Relaxed structures from a DFT study of these cases:
- the step along [001] on the (110) surface of WSi2; C11b structure, unreconstructed, one layer high, from the vicinal (310) surface with terraces 4.5 Å wide
- the (310) surface of WSi2; C11b structure, unreconstructed, vicinal to (110)

They can include metastable forms, forms that only their symmetry keeps from distorting, and reference structures, such as a clean host or a free molecule. Many lattices were held, and may come from another functional.

A slab (32 Si and 16 W atoms), relaxed in PBEsol:
48
Lattice="7.8189 0 0 3.9095 5.0668 0 0 0 27.2" pbc="T T F"
Si 4.519 0.124 6.019
Si 7.209 0.124 6.019
W 1.955 0.021 6.174
Si 3.248 2.025 7.025
Si 8.48 2.025 7.025
W 5.864 2.038 7.124
W 9.774 4.037 8.035
Si 4.539 4.063 7.987
Si 7.189 4.063 7.987
Si 4.562 1.02 9.021
Si 7.166 1.02 9.021
W 1.955 1.012 9.089
Si 3.255 3.04 10.044
Si 8.473 3.04 10.044
W 5.864 3.056 10.066
Si 0.653 0 11.07
Si 3.256 0 11.07
W 9.774 5.065 11.069
W 1.955 2.028 12.089
Si 4.567 2.029 12.073
Si 7.161 2.029 12.073
Si 3.252 4.052 13.092
W 5.864 4.053 13.097
Si 8.476 4.052 13.092
Si 3.252 1.014 14.108
W 5.864 1.013 14.103
Si 8.476 1.014 14.108
Si 4.567 3.038 15.127
Si 7.161 3.038 15.127
W 9.774 3.038 15.111
W 1.955 0.001 16.131
Si 4.563 0 16.13
Si 7.165 0 16.13
W 5.864 2.011 17.134
Si 3.255 2.027 17.156
Si 8.473 2.027 17.156
W 9.774 4.055 18.111
Si 4.562 4.047 18.179
Si 7.166 4.047 18.179
W 1.955 1.03 19.165
Si 4.539 1.004 19.213
Si 7.189 1.004 19.213
W 5.864 3.028 20.076
Si 3.248 3.042 20.175
Si 8.48 3.042 20.175
W 9.774 5.046 21.026
Si 4.519 4.943 21.181
Si 7.209 4.943 21.181

A slab (8 Si and 4 W atoms), relaxed in PBEsol:
12
Lattice="4.5187 0 0 2.2461 3.9209 0 0 0 18.8" pbc="T T F"
Si 2.291 1.328 5.951
Si 4.474 2.593 5.951
W 0 0 6.126
Si 1.126 0.653 8.253
W 3.382 1.96 8.285
Si 5.639 3.268 8.253
W 0 0 10.515
Si 2.256 1.308 10.547
Si 4.508 2.613 10.547
W 3.382 1.96 12.674
Si 1.091 0.633 12.849
Si 5.673 3.288 12.849

A slab (10 Si and 5 W atoms), relaxed in PBEsol:
15
Lattice="4.5187 0 0 2.2461 3.9209 0 0 0 21.1" pbc="T T F"
Si 2.288 1.326 5.979
Si 4.476 2.595 5.979
W 0 0 6.132
Si 1.121 0.65 8.265
W 3.382 1.96 8.315
Si 5.644 3.271 8.265
W 0 0 10.55
Si 2.252 1.305 10.55
Si 4.513 2.616 10.55
Si 1.121 0.65 12.835
W 3.382 1.96 12.785
Si 5.644 3.271 12.835
W 0 0 14.968
Si 2.288 1.326 15.121
Si 4.476 2.595 15.121

A slab (12 Si and 6 W atoms), relaxed in PBEsol:
18
Lattice="4.5187 0 0 2.2461 3.9209 0 0 0 23.3" pbc="T T F"
Si 2.29 1.327 5.946
Si 4.475 2.594 5.946
W 0 0 6.099
Si 1.12 0.649 8.228
Si 5.645 3.272 8.228
W 3.382 1.96 8.282
W 0 0 10.526
Si 2.256 1.307 10.513
Si 4.509 2.613 10.513
Si 1.127 0.653 12.787
W 3.382 1.96 12.774
Si 5.638 3.268 12.787
W 0 0 15.018
Si 2.262 1.311 15.072
Si 4.503 2.61 15.072
W 3.382 1.96 17.201
Si 1.093 0.633 17.354
Si 5.672 3.288 17.354

A slab (14 Si and 7 W atoms), relaxed in PBEsol:
21
Lattice="4.5187 0 0 2.2461 3.9209 0 0 0 25.6" pbc="T T F"
Si 2.289 1.327 5.963
Si 4.476 2.594 5.963
W 0 0 6.116
Si 1.121 0.65 8.245
Si 5.644 3.271 8.245
W 3.382 1.96 8.3
W 0 0 10.543
Si 2.256 1.307 10.528
Si 4.509 2.613 10.528
Si 1.124 0.651 12.8
W 3.382 1.96 12.8
Si 5.641 3.27 12.8
W 0 0 15.057
Si 2.256 1.307 15.072
Si 4.509 2.613 15.072
W 3.382 1.96 17.3
Si 1.121 0.65 17.355
Si 5.644 3.271 17.355
W 0 0 19.484
Si 2.289 1.327 19.637
Si 4.476 2.594 19.637

A slab (16 Si and 8 W atoms), relaxed in PBEsol:
24
Lattice="4.5187 0 0 2.2461 3.9209 0 0 0 27.9" pbc="T T F"
Si 2.289 1.327 5.979
Si 4.475 2.594 5.979
W 0 0 6.136
Si 1.121 0.65 8.261
W 3.382 1.96 8.317
Si 5.643 3.271 8.261
Si 2.256 1.308 10.544
Si 4.508 2.613 10.544
W 0 0 10.561
Si 1.123 0.651 12.814
W 3.382 1.96 12.819
Si 5.642 3.27 12.814
W 0 0 15.081
Si 2.259 1.309 15.086
Si 4.506 2.611 15.086
W 3.382 1.96 17.339
Si 1.126 0.653 17.356
Si 5.639 3.268 17.356
W 0 0 19.583
Si 2.261 1.31 19.639
Si 4.504 2.61 19.639
W 3.382 1.96 21.764
Si 1.093 0.634 21.921
Si 5.672 3.287 21.921

A slab (18 Si and 9 W atoms), relaxed in PBEsol:
27
Lattice="4.5187 0 0 2.2461 3.9209 0 0 0 30.1" pbc="T T F"
Si 2.289 1.327 5.947
Si 4.476 2.594 5.947
W 0 0 6.105
Si 1.122 0.65 8.229
Si 5.643 3.271 8.229
W 3.382 1.96 8.286
W 0 0 10.529
Si 2.256 1.308 10.511
Si 4.508 2.613 10.511
Si 1.122 0.65 12.78
W 3.382 1.96 12.787
Si 5.642 3.27 12.78
W 0 0 15.05
Si 2.26 1.31 15.05
Si 4.505 2.611 15.05
Si 1.122 0.65 17.32
W 3.382 1.96 17.313
Si 5.642 3.27 17.32
W 0 0 19.571
Si 2.256 1.308 19.589
Si 4.508 2.613 19.589
W 3.382 1.96 21.814
Si 1.122 0.65 21.871
Si 5.643 3.271 21.871
W 0 0 23.995
Si 2.289 1.327 24.153
Si 4.476 2.594 24.153

A slab (20 Si and 10 W atoms), relaxed in PBEsol:
30
Lattice="4.5187 0 0 2.2461 3.9209 0 0 0 32.4" pbc="T T F"
Si 2.289 1.327 5.963
Si 4.476 2.594 5.963
W 0 0 6.121
Si 1.121 0.65 8.245
Si 5.643 3.271 8.245
W 3.382 1.96 8.303
W 0 0 10.546
Si 2.257 1.308 10.527
Si 4.508 2.613 10.527
Si 1.122 0.65 12.796
W 3.382 1.96 12.804
Si 5.643 3.27 12.796
W 0 0 15.067
Si 2.261 1.311 15.066
Si 4.504 2.61 15.066
Si 1.121 0.65 17.334
W 3.382 1.96 17.333
Si 5.644 3.271 17.334
W 0 0 19.596
Si 2.26 1.31 19.604
Si 4.504 2.611 19.604
Si 1.126 0.653 21.873
W 3.382 1.96 21.854
Si 5.639 3.268 21.873
W 0 0 24.097
Si 2.261 1.311 24.155
Si 4.504 2.61 24.155
W 3.382 1.96 26.279
Si 1.093 0.634 26.437
Si 5.671 3.287 26.437

A slab (22 Si and 11 W atoms), relaxed in PBEsol:
33
Lattice="4.5187 0 0 2.2461 3.9209 0 0 0 34.7" pbc="T T F"
Si 2.289 1.327 5.98
Si 4.476 2.594 5.98
W 0 0 6.137
Si 1.121 0.65 8.262
W 3.382 1.96 8.32
Si 5.644 3.271 8.262
Si 2.257 1.308 10.543
Si 4.508 2.613 10.543
W 0 0 10.563
Si 1.122 0.65 12.812
W 3.382 1.96 12.821
Si 5.643 3.271 12.812
W 0 0 15.084
Si 2.262 1.311 15.082
Si 4.503 2.61 15.082
Si 1.12 0.649 17.35
W 3.382 1.96 17.35
Si 5.645 3.272 17.35
W 0 0 19.616
Si 2.262 1.311 19.618
Si 4.503 2.61 19.618
Si 1.122 0.65 21.888
W 3.382 1.96 21.879
Si 5.643 3.271 21.888
W 0 0 24.137
Si 2.257 1.308 24.157
Si 4.508 2.613 24.157
Si 1.121 0.65 26.438
W 3.382 1.96 26.38
Si 5.644 3.271 26.438
W 0 0 28.563
Si 2.289 1.327 28.72
Si 4.476 2.594 28.72

A slab (22 Si and 11 W atoms), relaxed in PBEsol:
33
Lattice="7.8189 0 0 3.9095 5.0668 0 0 0 22.1" pbc="T T F"
Si 1.342 0.116 6.007
Si 6.477 0.116 6.007
W 3.909 0.017 6.153
Si 2.615 2.025 7.005
Si 5.204 2.025 7.005
W 7.819 2.041 7.101
W 3.909 4.037 8.017
Si 6.495 4.062 7.973
Si 9.143 4.062 7.973
Si 1.303 1.019 9.006
Si 6.516 1.019 9.006
W 3.909 1.014 9.069
Si 2.608 3.037 10.035
Si 5.21 3.037 10.035
W 7.819 3.053 10.037
W 0 0 11.05
Si 2.602 0 11.05
Si 5.217 0 11.05
W 3.909 2.013 12.063
Si 6.518 2.029 12.065
Si 9.12 2.029 12.065
W 7.819 4.053 13.031
Si 5.212 4.048 13.094
Si 10.426 4.048 13.094
Si 2.585 1.005 14.127
Si 5.234 1.005 14.127
W 7.819 1.03 14.083
W 3.909 3.026 14.999
Si 6.525 3.042 15.095
Si 9.113 3.042 15.095
W 7.819 5.05 15.947
Si 5.252 4.951 16.093
Si 10.386 4.951 16.093
